Relaxed structures: Fm-3m PbS(100) on F-43m InSb(100)

5 cells of PbS(100) on 4 of InSb(100), with [031] along [01-1]; the film is strained by −1.8% and −1.8% in the plane and +0.7% along its normal. The learned potential PET-MAD placed the film on the substrate, for up to three pairs of terminations. DFT then relaxed up to 6 Å on each side of the interface, with the rest of the substrate held and the rest of the film rigid, and the same atoms of each slab alone.

The strained slab of Fm-3m PbS(100) alone (40 Pb and 40 S atoms), relaxed in r2SCAN+rVV10:
80
Lattice="0 9.2313 0 -9.2313 0 0 0 0 34.56" pbc="T T F"
Pb -5.933 0.465 6.819
Pb -2.24 2.311 6.819
Pb -7.779 4.157 6.819
Pb -4.087 6.003 6.819
Pb -0.394 7.85 6.819
S -8.7 1.396 6.893
S -5.007 3.242 6.893
S -1.315 5.088 6.893
S -6.853 6.934 6.893
S -3.161 8.781 6.893
S -5.933 0.472 9.622
S -2.24 2.318 9.622
S -7.779 4.164 9.622
S -4.087 6.011 9.622
S -0.394 7.857 9.622
Pb -8.704 1.394 9.681
Pb -5.012 3.24 9.681
Pb -1.319 5.087 9.681
Pb -6.858 6.933 9.681
Pb -3.166 8.779 9.681
Pb -5.938 0.474 12.79
S -8.707 1.397 12.79
Pb -2.245 2.321 12.79
S -5.015 3.244 12.79
Pb -7.784 4.167 12.79
S -1.322 5.09 12.79
Pb -4.091 6.013 12.79
S -6.861 6.936 12.79
Pb -0.399 7.859 12.79
S -3.168 8.782 12.79
S -5.938 0.474 15.784
Pb -8.707 1.397 15.784
S -2.245 2.321 15.784
Pb -5.015 3.244 15.784
S -7.784 4.167 15.784
Pb -1.322 5.09 15.784
S -4.091 6.013 15.784
Pb -6.861 6.936 15.784
S -0.399 7.859 15.784
Pb -3.168 8.782 15.784
Pb -5.938 0.474 18.777
S -8.707 1.397 18.777
Pb -2.245 2.321 18.777
S -5.015 3.244 18.777
Pb -7.784 4.167 18.777
S -1.322 5.09 18.777
Pb -4.091 6.013 18.777
S -6.861 6.936 18.777
Pb -0.399 7.859 18.777
S -3.168 8.782 18.777
S -5.938 0.474 21.771
Pb -8.707 1.397 21.771
S -2.245 2.321 21.771
Pb -5.015 3.244 21.771
S -7.784 4.167 21.771
Pb -1.322 5.09 21.771
S -4.091 6.013 21.771
Pb -6.861 6.936 21.771
S -0.399 7.859 21.771
Pb -3.168 8.782 21.771
Pb -5.935 0.471 24.878
S -8.702 1.395 24.938
Pb -2.242 2.317 24.878
S -5.01 3.241 24.938
Pb -7.781 4.164 24.878
S -1.317 5.088 24.938
Pb -4.089 6.01 24.878
S -6.856 6.934 24.938
Pb -0.396 7.856 24.878
S -3.164 8.78 24.938
S -5.931 0.472 27.668
Pb -8.702 1.388 27.741
S -2.238 2.318 27.668
Pb -5.01 3.235 27.741
S -7.777 4.165 27.668
Pb -1.317 5.081 27.741
S -4.084 6.011 27.668
Pb -6.856 6.927 27.741
S -0.392 7.857 27.668
Pb -3.163 8.773 27.741

The interface (28 In, 40 Pb, 40 S and 28 Sb atoms), relaxed in r2SCAN+rVV10:
136
Lattice="0 9.2313 0 -9.2313 0 0 0 0 60.48" pbc="T T F"
Sb -9.226 2.305 7.026
Sb -4.61 6.92 7.026
In -9.227 0.554 9.133
In -9.225 4.045 9.137
In -4.611 5.17 9.133
In -4.609 8.661 9.137
Sb -6.917 0.003 10.662
Sb -2.305 0.004 10.664
Sb -6.92 4.62 10.664
Sb -2.301 4.619 10.662
In -6.903 2.314 12.322
In -2.329 2.313 12.321
In -6.944 6.929 12.321
In -2.288 6.929 12.322
Sb -4.616 2.308 13.944
Sb 0 2.308 13.944
Sb -4.616 6.923 13.944
Sb 0 6.923 13.944
In -4.616 0 15.576
In 0 0 15.576
In -4.616 4.616 15.576
In 0 4.616 15.576
Sb -6.923 0 17.208
Sb -2.308 0 17.208
Sb -6.923 4.616 17.208
Sb -2.308 4.616 17.208
In -6.923 2.308 18.84
In -2.308 2.308 18.84
In -6.923 6.923 18.84
In -2.308 6.923 18.84
Sb -4.616 2.308 20.471
Sb 0 2.308 20.471
Sb -4.616 6.923 20.471
Sb 0 6.923 20.471
In -4.616 0 22.103
In 0 0 22.103
In -4.616 4.616 22.103
In 0 4.616 22.103
Sb -6.923 0 23.735
Sb -2.308 0 23.735
Sb -6.923 4.616 23.735
Sb -2.308 4.616 23.735
In -6.957 6.945 25.286
In -6.86 2.302 25.427
In -2.369 2.276 25.44
In -2.283 6.93 25.356
Sb -4.663 7.004 26.885
Sb -9.172 7.189 26.974
Sb -9.215 2.146 27.083
Sb -4.646 1.792 27.154
In -4.246 4.423 27.893
In -0.507 4.703 28.09
In -0.161 9.2 29.132
In -3.661 8.144 29.374
Sb -2.53 5.362 29.877
Sb -6.34 0.233 30.086
Pb -0.436 0.37 32.477
Pb -5.856 2.28 32.503
S -6.761 8.708 32.46
S -3.086 1.313 32.618
S -8.635 3.156 32.587
Pb -7.731 5.843 32.554
Pb -2.175 4.02 32.657
S -4.97 5.018 32.686
S -1.246 6.895 32.738
Pb -3.958 7.699 32.675
S -0.314 0.41 35.447
S -7.711 5.962 35.363
Pb -3.093 1.336 35.501
Pb -8.634 3.156 35.471
Pb -4.951 4.987 35.521
Pb -1.239 6.865 35.534
S -4.045 7.79 35.476
S -5.871 2.232 35.556
S -2.175 4.1 35.585
Pb -6.8 8.751 35.611
Pb -0.33 0.416 38.545
S -3.1 1.34 38.545
Pb -5.869 2.263 38.545
S -8.639 3.186 38.545
Pb -2.177 4.109 38.545
S -4.946 5.032 38.545
Pb -7.715 5.955 38.545
S -1.254 6.878 38.545
Pb -4.023 7.801 38.545
S -6.792 8.725 38.545
S -0.33 0.416 41.538
Pb -3.1 1.34 41.538
S -5.869 2.263 41.538
Pb -8.639 3.186 41.538
S -2.177 4.109 41.538
Pb -4.946 5.032 41.538
S -7.715 5.955 41.538
Pb -1.254 6.878 41.538
S -4.023 7.801 41.538
Pb -6.792 8.725 41.538
Pb -0.33 0.416 44.532
S -3.1 1.34 44.532
Pb -5.869 2.263 44.532
S -8.639 3.186 44.532
Pb -2.177 4.109 44.532
S -4.946 5.032 44.532
Pb -7.715 5.955 44.532
S -1.254 6.878 44.532
Pb -4.023 7.801 44.532
S -6.792 8.725 44.532
S -0.33 0.416 47.526
Pb -3.1 1.34 47.526
S -5.869 2.263 47.526
Pb -8.639 3.186 47.526
S -2.177 4.109 47.526
Pb -4.946 5.032 47.526
S -7.715 5.955 47.526
Pb -1.254 6.878 47.526
S -4.023 7.801 47.526
Pb -6.792 8.725 47.526
Pb -0.328 0.413 50.633
Pb -5.866 2.26 50.633
Pb -2.174 4.106 50.633
Pb -7.713 5.952 50.633
Pb -4.02 7.798 50.633
S -3.095 1.337 50.692
S -8.634 3.183 50.692
S -4.941 5.03 50.692
S -1.249 6.876 50.692
S -6.788 8.722 50.692
S -0.323 0.414 53.423
S -5.862 2.261 53.423
S -2.169 4.107 53.423
S -7.708 5.953 53.423
S -4.016 7.799 53.423
Pb -3.095 1.331 53.496
Pb -8.634 3.177 53.496
Pb -4.941 5.023 53.496
Pb -1.249 6.869 53.496
Pb -6.787 8.716 53.496
